Relaxed point defects in MgGeO3 (R-3)

Each is one defect in a periodic cell, named by the atoms that it adds and removes. Nearby atoms may have rearranged, and its site needn't be the most stable one. Unless it was free, the lattice is the bulk crystal's, which may come from another functional.

Si in place of one Ge atom (Ge15Mg16O48Si, charge +2), loosely relaxed in r2SCAN:
80
Lattice="-4.9428 -8.5611 0 -9.8855 0 0 -4.9428 -2.8537 -9.1655" pbc="T T T"
Mg -14.783 -8.545 -8.863
Mg -9.948 -8.461 -8.887
Mg -7.431 -4.311 -8.889
Mg -12.415 -4.231 -8.754
O -16.667 -8.596 -8.022
O -9.215 -4.379 -7.961
O -13.835 -10.082 -7.941
O -11.675 -8.66 -7.922
O -9.069 -6.957 -7.947
O -13.984 -6.949 -7.943
O -11.4 -5.789 -7.935
O -6.448 -5.797 -7.945
O -14.281 -4.314 -7.869
O -6.596 -2.742 -7.936
O -11.462 -2.58 -7.937
O -8.994 -10.45 -7.624
Ge -7.442 -7.066 -7.061
Ge -9.816 -2.888 -7.066
Ge -12.348 -7.133 -7.046
Si -5.24 -3.031 -7.017
Ge -12.381 -9.971 -6.681
Ge -16.994 -9.811 -6.692
Ge -14.819 -5.743 -6.7
Ge -9.905 -5.708 -6.701
O -13.389 -2.499 -6.237
O -8.043 -8.477 -5.852
O -10.739 -10.296 -5.84
O -13.005 -8.472 -5.788
O -15.806 -7.041 -5.816
O -10.855 -7.042 -5.805
O -13.194 -5.877 -5.801
O -8.263 -5.877 -5.808
O -10.56 -4.179 -5.827
O -5.589 -4.18 -5.783
O -8.37 -2.776 -5.811
O -15.535 -10.129 -5.748
Mg -9.881 -8.612 -4.97
Mg -12.281 -4.395 -4.853
Mg -7.437 -4.296 -4.888
Mg -14.778 -8.503 -4.846
Mg -12.329 -7.166 -4.221
Mg -7.411 -7.126 -4.23
Mg -9.851 -2.832 -4.21
Mg -5.043 -2.864 -4.13
O -11.375 -8.689 -3.365
O -6.428 -8.643 -3.354
O -9.221 -7.223 -3.392
O -6.57 -5.524 -3.352
O -8.915 -4.383 -3.359
O -3.96 -4.378 -3.386
O -11.716 -2.932 -3.433
O -4.088 -1.267 -3.424
O -14.147 -7.204 -3.326
O -11.522 -5.551 -3.343
O -6.804 -2.931 -3.333
O -9.037 -1.224 -3.318
Ge -9.866 -5.716 -2.484
Ge -4.94 -5.7 -2.472
Ge -2.462 -1.428 -2.5
Ge -7.417 -1.418 -2.418
Ge -9.87 -8.565 -2.152
Ge -14.828 -8.556 -2.08
Ge -12.352 -4.279 -2.111
Ge -7.427 -4.268 -2.092
O -8.245 -8.755 -1.257
O -3.141 -2.778 -1.257
O -13.201 -8.719 -1.158
O -10.488 -7.052 -1.241
O -5.575 -7.053 -1.153
O -13.336 -5.603 -1.206
O -8.371 -5.606 -1.22
O -10.717 -4.457 -1.238
O -5.771 -4.435 -1.237
O -8.078 -2.76 -1.182
O -10.864 -1.34 -1.236
O -5.912 -1.295 -1.219
Mg -12.257 -7.12 -0.46
Mg -7.423 -7.154 -0.355
Mg -4.964 -2.815 -0.355
Mg -9.896 -2.853 -0.348
